Relaxed structures from a DFT study of these cases:
- (cyclopentadienyl)tris(dimethylamido)hafnium adsorbed on amorphous Si2N2O with 1.7 NH2, 3.4 OH and 3.4 NH per nm²
- the reaction O-H* + HfCp(NMe2)3 → O-Hf(C5H5)(NMe2)2* + HNMe2 (HfCp(NMe2)3 = (cyclopentadienyl)tris(dimethylamido)hafnium) on amorphous Si2N2O with 1.7 NH2, 3.4 OH and 3.4 NH per nm²
- the reaction N-H* + HfCp(NMe2)3 → N-Hf(C5H5)(NMe2)2* + HNMe2 (HfCp(NMe2)3 = (cyclopentadienyl)tris(dimethylamido)hafnium) on amorphous Si2N2O with 1.7 NH2, 3.4 OH and 3.4 NH per nm²
- the reaction O-H* + HfCp(NMe2)3 → O-Hf(NMe2)3* + CpH (HfCp(NMe2)3 = (cyclopentadienyl)tris(dimethylamido)hafnium) on amorphous Si2N2O with 1.7 NH2, 3.4 OH and 3.4 NH per nm²

They can include metastable forms and reference structures, such as a clean host or a free molecule. Learned potentials proposed many of the starting structures, and made any amorphous part.

A slab (H24N38O18Si35), relaxed in r2SCAN+rVV10 with the first 43 atoms held:
115
Lattice="10.922 0 0 0.0679 10.7905 0 0 0 35" pbc="T T F"
H 0.708 9.594 6
H 10.115 7.177 6.79
N 0.896 10.101 6.853
H 7.609 5.787 6.981
H 4.85 7.588 7.139
H 3.106 3.447 7.18
H 0.412 4.178 7.151
H 6.426 8.573 7.28
H 3.903 5.499 7.486
H 7.761 3.693 7.649
O 9.733 1.228 7.785
H 4.053 0.94 7.923
N 7.094 8.241 7.956
Si 10.594 10.637 7.956
N 2.712 3.195 8.079
Si 4.576 6.609 8.206
Si 7.427 6.565 8.23
Si 10.137 7.73 8.165
N 9.49 9.339 8.226
N 7.232 0.273 8.261
Si 1.631 9.395 8.302
H 3.095 9.39 8.338
N 7.762 3.069 8.436
Si 1.142 3.917 8.402
H 6.286 0.528 8.525
Si 8.35 1.501 8.583
N 0.922 7.84 8.628
Si 3.59 1.934 8.909
Si 7.85 9.495 8.861
N 6.018 6.035 9.082
N 8.939 6.819 9.06
N 0.775 10.541 9.269
N 3.588 7.161 9.469
O 0.424 2.97 9.571
N 1.164 5.246 9.554
Si 1.85 6.815 9.665
O 4.874 2.335 9.835
O 2.588 1.441 10.069
Si 8.107 3.356 10.133
N 8.503 1.684 10.305
N 9.365 4.446 10.44
Si 9.002 6.091 10.548
Si 0.161 4.258 10.594
Si 1.458 0.44 10.608
N 7.651 9.656 10.614
Si 6.162 5.465 10.729
N 6.686 3.828 10.954
Si 3.834 7.177 11.188
Si 7.765 0.535 11.253
Si 5.567 2.564 11.289
O 10.337 6.606 11.29
N 2.103 7.257 11.347
O 2.451 10.036 11.27
N 7.522 6.309 11.388
O 4.795 5.891 11.498
N 0.431 1.041 11.884
N 6.265 1.106 11.965
O 4.39 8.375 12.141
Si 1.806 8.781 12.067
N 0.135 9.107 12.069
O 4.598 3.359 12.3
N 0.42 4.018 12.322
Si 7.957 9.213 12.328
Si 10.423 7.64 12.55
N 8.798 10.73 12.534
Si 10.465 10.612 12.677
Si 0.831 2.415 12.867
Si 7.999 6.416 13.03
N 8.825 7.915 12.972
N 2.449 2.229 13.328
N 6.637 9.342 13.433
Si 5.926 0.188 13.457
Si 3.677 3.374 13.601
Si 10.745 5.072 13.707
N 0.363 6.741 13.701
N 2.308 8.681 13.719
Si 3.986 8.98 13.66
N 8.981 5.154 13.753
N 4.312 10.689 13.759
O 3.173 4.822 14.101
O 10.902 2.145 14.264
N 6.872 6.456 14.293
O 10.724 10.466 14.304
Si 3.243 1.13 14.418
O 6.611 1.038 14.685
Si 6.446 8.104 14.718
Si 1.373 7.673 14.775
N 4.359 2.428 14.889
O 6.73 3.764 14.925
N 4.773 8.211 14.95
Si 7.714 5.06 14.985
Si 0.329 0.872 15.229
N 0.604 4.573 15.154
Si 6.007 2.374 15.392
H 4.244 7.465 15.398
N 2.013 0.675 15.521
H 0.328 3.684 15.541
Si 2.244 5.012 15.463
H 10.778 9.09 15.518
N 2.349 6.679 15.781
O 0.494 8.472 15.899
O 7.339 8.526 16.023
H 2.281 10.744 16.204
H 3.334 3.371 16.43
H 7.741 7.784 16.489
N 8.297 5.268 16.568
H 9.543 0.866 16.651
O 10.5 0.959 16.659
O 2.82 4.146 16.711
H 9.261 5.557 16.672
H 2.207 6.918 16.757
N 6.299 2.188 17.063
H 8.062 4.573 17.262
H 6.248 1.253 17.441
H 5.908 2.848 17.719

A slab (C11H47HfN41O18Si35), relaxed in r2SCAN+rVV10 with the first 43 atoms held:
153
Lattice="10.922 0 0 0.0679 10.7905 0 0 0 35" pbc="T T F"
H 0.708 9.594 6
H 10.115 7.177 6.79
N 0.896 10.101 6.853
H 7.608 5.787 6.981
H 4.85 7.588 7.139
H 3.106 3.447 7.18
H 0.412 4.178 7.15
H 6.426 8.573 7.28
H 3.903 5.499 7.486
H 7.761 3.693 7.649
O 9.733 1.228 7.785
H 4.053 0.94 7.923
N 7.094 8.241 7.956
Si 10.594 10.637 7.956
N 2.712 3.195 8.079
Si 4.576 6.609 8.206
Si 7.427 6.565 8.23
Si 10.137 7.73 8.165
N 9.49 9.339 8.226
N 7.232 0.273 8.261
Si 1.631 9.395 8.302
H 3.095 9.39 8.338
N 7.762 3.068 8.436
Si 1.142 3.917 8.402
H 6.286 0.528 8.525
Si 8.35 1.5 8.583
N 0.922 7.84 8.628
Si 3.59 1.934 8.909
Si 7.85 9.495 8.861
N 6.018 6.035 9.082
N 8.939 6.819 9.06
N 0.775 10.541 9.269
N 3.588 7.161 9.469
O 0.424 2.97 9.571
N 1.164 5.246 9.554
Si 1.85 6.815 9.665
O 4.874 2.335 9.835
O 2.588 1.441 10.069
Si 8.107 3.356 10.133
N 8.503 1.684 10.304
N 9.365 4.446 10.44
Si 9.002 6.091 10.548
Si 0.161 4.258 10.594
Si 1.456 0.442 10.608
N 7.651 9.655 10.607
Si 6.164 5.466 10.73
N 6.687 3.828 10.953
Si 7.765 0.535 11.25
Si 3.833 7.17 11.187
Si 5.571 2.562 11.286
O 10.336 6.603 11.295
N 2.102 7.253 11.347
O 2.451 10.036 11.265
N 7.525 6.306 11.396
O 4.794 5.883 11.497
N 0.43 1.041 11.888
N 6.264 1.103 11.956
O 4.391 8.365 12.14
Si 1.805 8.782 12.059
N 0.134 9.106 12.059
O 4.604 3.342 12.309
N 0.414 4.019 12.327
Si 7.956 9.21 12.314
N 8.796 10.727 12.529
Si 10.422 7.642 12.55
Si 10.463 10.609 12.673
Si 0.819 2.416 12.88
Si 8.004 6.417 13.042
N 8.824 7.919 12.973
N 2.442 2.235 13.335
Si 5.915 0.182 13.438
N 6.623 9.337 13.401
Si 3.679 3.366 13.603
Si 10.75 5.078 13.719
N 0.364 6.75 13.706
N 2.309 8.688 13.711
Si 3.987 8.979 13.652
N 4.301 10.689 13.743
N 8.99 5.17 13.781
O 3.206 4.828 14.09
O 10.894 2.139 14.279
N 6.863 6.451 14.294
O 10.715 10.45 14.294
Si 3.225 1.12 14.411
O 6.586 1.005 14.689
Si 6.449 8.101 14.694
O 6.795 3.684 14.789
Si 1.379 7.683 14.768
N 4.345 2.418 14.905
Si 7.696 5.031 14.978
N 4.777 8.221 14.954
N 0.642 4.57 15.143
Si 0.289 0.854 15.24
Si 6.002 2.377 15.365
Si 2.272 5.026 15.443
H 4.253 7.457 15.377
N 1.992 0.642 15.501
H 0.349 3.695 15.546
H 10.793 9.099 15.535
N 2.372 6.692 15.757
O 0.528 8.493 15.907
O 7.399 8.496 15.971
H 7.539 9.44 16.096
H 2.235 10.617 16.081
H 3.534 3.514 16.391
O 10.351 0.848 16.593
N 8.198 5.082 16.592
O 2.878 4.171 16.69
H 2.275 6.931 16.737
H 8.686 5.901 16.923
N 6.16 2.402 17.065
H 7.562 4.72 17.289
H 7.09 2.272 17.441
H 10.674 1.141 17.486
H 2.903 1.762 17.564
H 5.495 1.881 17.621
H 10.426 3.455 17.733
H 1.237 3.197 18.002
H 3.589 9.989 18.041
H 10.072 8.761 18.064
H 1.171 7.635 18.243
C 3.148 1.342 18.528
C 0.263 3.196 18.485
H 8.795 1.967 18.767
C 3.524 10.777 18.779
N 10.888 1.908 19.104
C 10.229 9.188 19.062
H 9.687 10.136 19.095
H 0.253 4.007 19.23
C 1.413 8.106 19.206
H 2.494 8.225 19.283
N 0.728 9.373 19.329
C 9.513 1.945 19.6
C 3.157 2.032 19.765
H 9.768 8.515 19.802
Hf 1.218 0.441 19.92
H 2.951 3.085 19.897
H 1.096 7.404 19.992
H 9.284 1.083 20.228
H 9.341 2.847 20.204
C 3.707 10.622 20.174
H 3.942 9.702 20.689
C 3.46 1.1 20.783
N 0.488 0.398 21.821
H 3.533 1.309 21.84
H 0.722 2.486 21.942
H 0.216 9.139 22.047
C 0.468 1.632 22.579
C 0.208 10.053 22.642
H 10.394 1.827 23.003
H 10.127 10.168 23.081
H 1.182 1.617 23.419
H 0.909 9.921 23.481

A slab (C11H47HfN41O18Si35), relaxed in r2SCAN+rVV10 with the first 43 atoms held:
153
Lattice="10.922 0 0 0.0679 10.7905 0 0 0 35" pbc="T T F"
H 0.708 9.594 6
H 10.115 7.177 6.79
N 0.896 10.101 6.853
H 7.608 5.787 6.981
H 4.85 7.588 7.139
H 3.106 3.447 7.18
H 0.412 4.178 7.15
H 6.426 8.573 7.28
H 3.903 5.499 7.486
H 7.761 3.693 7.649
O 9.733 1.228 7.785
H 4.053 0.94 7.923
N 7.094 8.241 7.956
Si 10.594 10.637 7.956
N 2.712 3.195 8.079
Si 4.576 6.609 8.206
Si 7.427 6.565 8.23
Si 10.137 7.73 8.165
N 9.49 9.339 8.226
N 7.232 0.273 8.261
Si 1.631 9.395 8.302
H 3.095 9.39 8.338
N 7.762 3.068 8.436
Si 1.142 3.917 8.402
H 6.286 0.528 8.525
Si 8.35 1.5 8.583
N 0.922 7.84 8.628
Si 3.59 1.934 8.909
Si 7.85 9.495 8.861
N 6.018 6.035 9.082
N 8.939 6.819 9.06
N 0.775 10.541 9.269
N 3.588 7.161 9.469
O 0.424 2.97 9.571
N 1.164 5.246 9.554
Si 1.85 6.815 9.665
O 4.874 2.335 9.835
O 2.588 1.441 10.069
Si 8.107 3.356 10.133
N 8.503 1.684 10.304
N 9.365 4.446 10.44
Si 9.002 6.091 10.548
Si 0.161 4.258 10.594
Si 1.459 0.439 10.608
N 7.646 9.658 10.613
Si 6.161 5.465 10.728
N 6.686 3.828 10.954
Si 3.835 7.176 11.187
Si 7.76 0.538 11.253
Si 5.565 2.566 11.292
O 10.337 6.607 11.291
N 2.104 7.257 11.347
O 2.452 10.035 11.271
N 7.522 6.311 11.383
O 4.795 5.89 11.498
N 0.432 1.039 11.887
N 6.265 1.11 11.974
O 4.396 8.374 12.138
Si 1.808 8.781 12.069
N 0.137 9.109 12.078
O 4.595 3.361 12.303
N 0.422 4.017 12.321
Si 7.957 9.215 12.326
N 8.795 10.732 12.53
Si 10.425 7.64 12.552
Si 10.461 10.614 12.678
Si 0.834 2.415 12.867
Si 8 6.417 13.023
N 8.825 7.916 12.971
N 2.45 2.227 13.33
N 6.641 9.345 13.438
Si 5.931 0.193 13.471
Si 3.679 3.371 13.607
Si 10.745 5.071 13.703
N 8.983 5.156 13.743
N 0.367 6.738 13.701
N 2.315 8.677 13.72
Si 3.991 8.978 13.655
N 4.316 10.685 13.766
O 3.17 4.817 14.109
O 10.899 2.149 14.261
N 6.868 6.452 14.278
O 10.694 10.472 14.311
Si 3.242 1.126 14.42
O 6.607 1.036 14.709
Si 6.451 8.095 14.71
Si 1.378 7.668 14.777
N 4.357 2.422 14.893
O 6.72 3.766 14.873
N 4.777 8.206 14.947
Si 7.709 5.051 14.965
Si 0.318 0.876 15.226
N 0.595 4.575 15.155
Si 6.009 2.387 15.401
H 4.256 7.447 15.382
N 2 0.652 15.5
H 0.322 3.683 15.538
Si 2.237 5.006 15.468
H 10.791 9.107 15.478
N 2.348 6.673 15.786
O 0.49 8.483 15.881
O 7.346 8.486 16.027
H 2.256 10.679 16.14
H 3.345 3.36 16.426
H 7.818 7.737 16.412
N 8.297 5.256 16.548
H 9.278 5.488 16.645
H 9.547 0.914 16.675
O 10.507 0.975 16.665
O 2.796 4.113 16.705
H 2.301 6.945 16.763
H 4.352 9.757 16.824
N 6.329 2.301 17.07
H 8.024 4.586 17.253
H 4.689 6.069 17.381
H 6.162 1.413 17.53
H 5.964 3.04 17.655
H 5.701 7.488 17.716
C 4.552 10.258 17.763
H 2.671 0.716 18.167
C 5.12 6.693 18.181
H 1.498 9.174 18.159
H 6.58 9.47 18.232
C 3.649 0.368 18.465
C 5.741 10.085 18.521
H 2.782 5.582 18.739
H 5.817 6.048 18.742
N 4.089 7.231 19.045
H 0.231 8.388 19.087
C 0.945 9.225 19.102
H 0.362 10.158 19.088
C 3.25 6.151 19.553
C 5.572 0.093 19.684
C 4.32 0.75 19.653
Hf 3.842 9.071 19.912
H 3.843 5.428 20.136
H 2.466 6.543 20.204
N 1.835 9.141 20.243
H 3.934 1.428 20.4
H 6.311 0.168 20.468
H 5.202 6.773 21.526
H 0.396 8.305 21.54
C 1.104 9.147 21.489
H 0.512 10.068 21.613
N 4.551 8.747 21.791
C 5.212 7.558 22.283
H 1.787 9.062 22.335
H 4.072 10.702 22.412
H 6.262 7.76 22.549
C 4.583 9.807 22.777
H 5.614 10.092 23.044
H 4.72 7.169 23.187
H 4.08 9.503 23.706

A slab (C11H47HfN41O18Si35), relaxed in r2SCAN+rVV10 with the first 43 atoms held:
153
Lattice="10.922 0 0 0.0679 10.7905 0 0 0 35" pbc="T T F"
H 0.708 9.594 6
H 10.115 7.177 6.79
N 0.896 10.101 6.853
H 7.608 5.787 6.981
H 4.85 7.588 7.139
H 3.106 3.447 7.18
H 0.412 4.178 7.15
H 6.426 8.573 7.28
H 3.903 5.499 7.486
H 7.761 3.693 7.649
O 9.733 1.228 7.785
H 4.053 0.94 7.923
N 7.094 8.241 7.956
Si 10.594 10.637 7.956
N 2.712 3.195 8.079
Si 4.576 6.609 8.206
Si 7.427 6.565 8.23
Si 10.137 7.73 8.165
N 9.49 9.339 8.226
N 7.232 0.273 8.261
Si 1.631 9.395 8.302
H 3.095 9.39 8.338
N 7.762 3.068 8.436
Si 1.142 3.917 8.402
H 6.286 0.528 8.525
Si 8.35 1.5 8.583
N 0.922 7.84 8.628
Si 3.59 1.934 8.909
Si 7.85 9.495 8.861
N 6.018 6.035 9.082
N 8.939 6.819 9.06
N 0.775 10.541 9.269
N 3.588 7.161 9.469
O 0.424 2.97 9.571
N 1.164 5.246 9.554
Si 1.85 6.815 9.665
O 4.874 2.335 9.835
O 2.588 1.441 10.069
Si 8.107 3.356 10.133
N 8.503 1.684 10.304
N 9.365 4.446 10.44
Si 9.002 6.091 10.548
Si 0.161 4.258 10.594
Si 1.457 0.439 10.609
N 7.655 9.659 10.609
Si 6.164 5.468 10.731
N 6.687 3.829 10.953
Si 3.833 7.175 11.185
Si 7.768 0.537 11.256
Si 5.568 2.568 11.288
O 10.336 6.61 11.291
N 2.102 7.256 11.346
O 2.448 10.034 11.272
N 7.524 6.308 11.398
O 4.796 5.89 11.499
N 0.431 1.038 11.888
N 6.269 1.112 11.971
O 4.392 8.378 12.126
Si 1.807 8.779 12.071
N 0.136 9.108 12.09
O 4.597 3.361 12.298
N 0.427 4.019 12.317
Si 7.963 9.206 12.313
N 8.798 10.726 12.536
Si 10.427 7.635 12.559
Si 10.465 10.615 12.69
Si 0.834 2.418 12.865
Si 8.007 6.407 13.045
N 8.826 7.912 12.976
N 2.452 2.223 13.326
Si 5.921 0.183 13.448
N 6.63 9.338 13.4
Si 3.681 3.366 13.602
Si 3.991 8.97 13.646
Si 10.751 5.065 13.708
N 0.374 6.732 13.701
N 2.318 8.669 13.718
N 8.99 5.143 13.751
N 4.312 10.677 13.759
O 3.181 4.814 14.105
O 10.894 2.158 14.253
N 6.898 6.451 14.328
O 10.702 10.486 14.326
Si 3.24 1.12 14.414
O 6.598 0.997 14.715
Si 6.456 8.099 14.687
Si 1.389 7.657 14.78
N 4.368 2.411 14.881
O 6.749 3.743 14.917
N 4.782 8.177 14.921
Si 7.749 5.033 15.006
N 0.615 4.565 15.144
Si 0.325 0.903 15.233
H 4.247 7.411 15.326
Si 6.014 2.367 15.402
N 2.007 0.662 15.509
Si 2.244 5.001 15.465
H 10.819 9.117 15.462
H 0.272 3.754 15.631
N 2.366 6.667 15.787
O 0.503 8.483 15.874
O 7.379 8.563 15.966
H 7.549 9.51 15.996
H 2.263 10.709 16.173
H 3.371 3.355 16.378
N 8.442 5.073 16.542
O 10.519 1.031 16.672
H 9.581 1.243 16.686
O 2.815 4.093 16.687
H 9.145 5.775 16.728
H 2.323 6.932 16.775
H 4.782 5.977 16.94
N 6.293 2.218 17.076
H 3.83 9.071 17.278
H 5.339 9.968 17.346
H 7.883 4.902 17.364
H 5.988 1.378 17.547
H 6.129 3.019 17.672
H 3.821 10.755 17.848
C 5.2 5.912 17.934
H 6.791 7.473 17.928
C 4.383 9.805 17.872
H 0.707 6.067 18.164
H 0.704 8.436 18.243
C 6.257 6.698 18.459
H 3.984 4.285 18.839
C 4.778 5.007 18.944
H 2.004 5.13 18.911
C 1.403 6.031 19.018
N 2.23 7.226 19.078
C 1.356 8.399 19.123
H 1.939 9.321 19.152
N 4.57 9.352 19.232
H 6.259 10.57 19.623
Hf 4.205 7.398 19.693
C 6.477 6.284 19.795
H 0.783 5.927 19.922
H 4.629 0.507 20.038
H 0.708 8.38 20.014
C 5.255 10.348 20.023
C 5.564 5.24 20.091
H 7.204 6.707 20.472
H 5.469 4.725 21.034
H 5.374 10.006 21.051
H 2.545 8.818 21.428
N 4.228 7.571 21.723
C 3.142 8.392 22.238
H 5.876 6.493 22.459
C 5.029 7.075 22.817
H 3.53 9.232 22.833
H 2.465 7.814 22.883
H 5.424 7.904 23.423
H 4.44 6.439 23.496

A slab (C11H47HfN41O18Si35), relaxed in r2SCAN+rVV10 with the first 43 atoms held:
153
Lattice="10.922 0 0 0.0679 10.7905 0 0 0 35" pbc="T T F"
H 0.708 9.594 6
H 10.115 7.177 6.79
N 0.896 10.101 6.853
H 7.608 5.787 6.981
H 4.85 7.588 7.139
H 3.106 3.447 7.18
H 0.412 4.178 7.15
H 6.426 8.573 7.28
H 3.903 5.499 7.486
H 7.761 3.693 7.649
O 9.733 1.228 7.785
H 4.053 0.94 7.923
N 7.094 8.241 7.956
Si 10.594 10.637 7.956
N 2.712 3.195 8.079
Si 4.576 6.609 8.206
Si 7.427 6.565 8.23
Si 10.137 7.73 8.165
N 9.49 9.339 8.226
N 7.232 0.273 8.261
Si 1.631 9.395 8.302
H 3.095 9.39 8.338
N 7.762 3.068 8.436
Si 1.142 3.917 8.402
H 6.286 0.528 8.525
Si 8.35 1.5 8.583
N 0.922 7.84 8.628
Si 3.59 1.934 8.909
Si 7.85 9.495 8.861
N 6.018 6.035 9.082
N 8.939 6.819 9.06
N 0.775 10.541 9.269
N 3.588 7.161 9.469
O 0.424 2.97 9.571
N 1.164 5.246 9.554
Si 1.85 6.815 9.665
O 4.874 2.335 9.835
O 2.588 1.441 10.069
Si 8.107 3.356 10.133
N 8.503 1.684 10.304
N 9.365 4.446 10.44
Si 9.002 6.091 10.548
Si 0.161 4.258 10.594
Si 1.457 0.439 10.609
N 7.655 9.659 10.609
Si 6.164 5.468 10.731
N 6.687 3.829 10.953
Si 3.833 7.175 11.185
Si 7.768 0.537 11.256
Si 5.568 2.568 11.288
O 10.336 6.61 11.291
N 2.102 7.256 11.346
O 2.448 10.034 11.272
N 7.524 6.308 11.398
O 4.796 5.891 11.499
N 0.431 1.038 11.888
N 6.269 1.113 11.97
O 4.393 8.379 12.124
Si 1.807 8.779 12.071
N 0.137 9.108 12.091
O 4.598 3.361 12.298
N 0.427 4.019 12.317
Si 7.964 9.206 12.313
N 8.798 10.726 12.536
Si 10.428 7.635 12.559
Si 10.466 10.615 12.691
Si 0.834 2.418 12.864
Si 8.007 6.406 13.045
N 8.826 7.912 12.976
N 2.452 2.223 13.326
Si 5.921 0.183 13.447
N 6.63 9.338 13.399
Si 3.681 3.366 13.601
Si 3.992 8.97 13.646
Si 10.751 5.065 13.708
N 0.374 6.732 13.702
N 2.319 8.669 13.718
N 8.991 5.143 13.751
N 4.312 10.677 13.759
O 3.181 4.812 14.106
O 10.895 2.157 14.253
N 6.899 6.451 14.329
O 10.702 10.486 14.326
Si 3.24 1.119 14.413
O 6.599 0.997 14.714
Si 6.458 8.1 14.687
Si 1.39 7.656 14.78
N 4.368 2.41 14.88
O 6.749 3.743 14.918
N 4.783 8.176 14.919
Si 7.75 5.033 15.006
N 0.615 4.565 15.144
Si 0.326 0.902 15.233
H 4.248 7.411 15.325
Si 6.015 2.366 15.402
N 2.008 0.66 15.507
Si 2.244 5 15.465
H 10.819 9.115 15.465
H 0.272 3.752 15.63
N 2.367 6.666 15.788
O 0.506 8.483 15.876
O 7.38 8.57 15.963
H 7.558 9.515 15.984
H 2.263 10.705 16.17
H 3.371 3.353 16.375
N 8.445 5.07 16.541
O 10.521 1.031 16.673
H 9.584 1.246 16.688
O 2.815 4.089 16.686
H 9.151 5.769 16.725
H 2.323 6.93 16.777
H 4.784 5.977 16.929
N 6.293 2.216 17.075
H 3.814 9.065 17.279
H 5.325 9.962 17.331
H 7.885 4.904 17.364
H 5.988 1.375 17.545
H 6.131 3.017 17.672
H 3.811 10.751 17.845
C 5.207 5.914 17.921
H 6.79 7.482 17.909
C 4.373 9.801 17.866
H 0.715 6.045 18.175
H 0.694 8.411 18.261
C 6.262 6.704 18.442
H 4.003 4.28 18.83
C 4.794 5.005 18.932
H 2.023 5.116 18.912
C 1.417 6.012 19.025
N 2.237 7.213 19.08
C 1.355 8.38 19.134
H 1.932 9.306 19.156
N 4.571 9.35 19.225
H 6.261 10.572 19.6
Hf 4.214 7.395 19.686
C 6.489 6.291 19.776
H 0.805 5.903 19.933
H 4.632 0.506 20.027
H 0.718 8.358 20.032
C 5.261 10.348 20.009
C 5.583 5.243 20.076
H 7.218 6.717 20.45
H 5.496 4.725 21.019
H 5.389 10.008 21.037
H 2.585 8.846 21.424
N 4.249 7.572 21.716
C 3.172 8.404 22.233
H 5.893 6.486 22.447
C 5.045 7.064 22.808
H 3.569 9.232 22.838
H 2.483 7.83 22.869
H 5.44 7.886 23.423
H 4.454 6.422 23.479

A slab (C11H47HfN41O18Si35), relaxed in r2SCAN+rVV10 with the first 43 atoms held:
153
Lattice="10.922 0 0 0.0679 10.7905 0 0 0 35" pbc="T T F"
H 0.708 9.594 6
H 10.115 7.177 6.79
N 0.896 10.101 6.853
H 7.608 5.787 6.981
H 4.85 7.588 7.139
H 3.106 3.447 7.18
H 0.412 4.178 7.15
H 6.426 8.573 7.28
H 3.903 5.499 7.486
H 7.761 3.693 7.649
O 9.733 1.228 7.785
H 4.053 0.94 7.923
N 7.094 8.241 7.956
Si 10.594 10.637 7.956
N 2.712 3.195 8.079
Si 4.576 6.609 8.206
Si 7.427 6.565 8.23
Si 10.137 7.73 8.165
N 9.49 9.339 8.226
N 7.232 0.273 8.261
Si 1.631 9.395 8.302
H 3.095 9.39 8.338
N 7.762 3.068 8.436
Si 1.142 3.917 8.402
H 6.286 0.528 8.525
Si 8.35 1.5 8.583
N 0.922 7.84 8.628
Si 3.59 1.934 8.909
Si 7.85 9.495 8.861
N 6.018 6.035 9.082
N 8.939 6.819 9.06
N 0.775 10.541 9.269
N 3.588 7.161 9.469
O 0.424 2.97 9.571
N 1.164 5.246 9.554
Si 1.85 6.815 9.665
O 4.874 2.335 9.835
O 2.588 1.441 10.069
Si 8.107 3.356 10.133
N 8.503 1.684 10.304
N 9.365 4.446 10.44
Si 9.002 6.091 10.548
Si 0.161 4.258 10.594
Si 1.459 0.439 10.609
N 7.652 9.66 10.608
Si 6.164 5.467 10.73
N 6.686 3.829 10.953
Si 3.832 7.171 11.186
Si 7.765 0.539 11.256
Si 5.566 2.568 11.29
O 10.337 6.61 11.288
N 2.101 7.254 11.347
O 2.451 10.032 11.269
N 7.524 6.311 11.393
O 4.795 5.887 11.498
N 0.437 1.039 11.892
N 6.266 1.112 11.972
O 4.388 8.369 12.136
Si 1.807 8.779 12.068
N 0.137 9.109 12.082
O 4.592 3.359 12.297
N 0.423 4.018 12.321
Si 7.961 9.208 12.312
N 8.797 10.727 12.534
Si 10.429 7.638 12.554
Si 10.464 10.614 12.684
Si 0.838 2.42 12.87
Si 8.013 6.415 13.036
N 8.829 7.918 12.973
N 2.454 2.23 13.344
Si 5.917 0.175 13.446
N 6.625 9.331 13.395
Si 3.691 3.366 13.612
Si 10.743 5.069 13.714
N 0.369 6.735 13.701
N 2.31 8.673 13.719
Si 3.983 8.968 13.652
N 8.984 5.154 13.757
N 4.306 10.675 13.754
O 3.198 4.814 14.119
O 10.902 2.15 14.262
N 6.883 6.463 14.302
O 10.698 10.475 14.319
Si 3.248 1.12 14.422
O 6.6 0.968 14.719
Si 6.448 8.102 14.687
O 6.78 3.701 14.761
Si 1.378 7.661 14.778
N 4.384 2.404 14.885
N 4.776 8.199 14.943
Si 7.685 5.041 14.973
N 0.62 4.564 15.144
Si 0.328 0.883 15.229
Si 6.046 2.369 15.363
H 4.256 7.439 15.38
N 2.01 0.644 15.508
Si 2.252 5.003 15.469
H 10.788 9.094 15.481
H 0.324 3.703 15.574
N 2.357 6.672 15.784
O 0.5 8.483 15.883
O 7.384 8.53 15.967
H 7.444 9.483 16.092
H 2.255 10.648 16.124
H 3.386 3.382 16.448
N 8.072 5.173 16.61
O 10.513 1.009 16.667
H 9.554 1.086 16.666
O 2.806 4.115 16.713
H 2.285 6.933 16.763
H 8.609 5.969 16.925
H 4.552 9.712 16.852
N 6.437 2.345 17.019
H 8.288 4.341 17.139
H 6.268 3.195 17.541
H 4.727 6.112 17.456
H 6.151 1.548 17.574
C 4.786 10.24 17.77
H 5.825 7.442 17.855
H 1.814 8.941 18.045
H 2.97 0.807 18.104
C 5.16 6.694 18.284
H 6.757 9.345 18.321
C 3.927 0.423 18.43
C 5.962 10.041 18.543
H 0.647 10.129 18.637
H 2.792 5.697 18.678
H 5.781 5.993 18.865
C 1.175 9.199 18.896
H 0.421 8.4 18.967
N 4.123 7.295 19.103
C 3.19 6.26 19.533
C 4.61 0.816 19.607
C 5.825 0.094 19.672
Hf 3.967 9.187 19.908
H 2.353 6.693 20.084
N 1.954 9.317 20.112
H 3.681 5.517 20.183
H 4.251 1.536 20.329
H 6.561 0.154 20.458
H 0.625 10.635 21.1
C 1.133 9.669 21.246
H 0.347 8.918 21.418
H 3.804 7.12 21.914
N 4.487 9.119 21.88
H 1.743 9.737 22.148
H 5.11 0.268 22.314
C 4.252 7.865 22.575
C 5.054 10.087 22.791
H 5.186 7.438 22.969
H 6.036 9.764 23.171
H 3.571 8.005 23.428
H 4.405 10.229 23.667
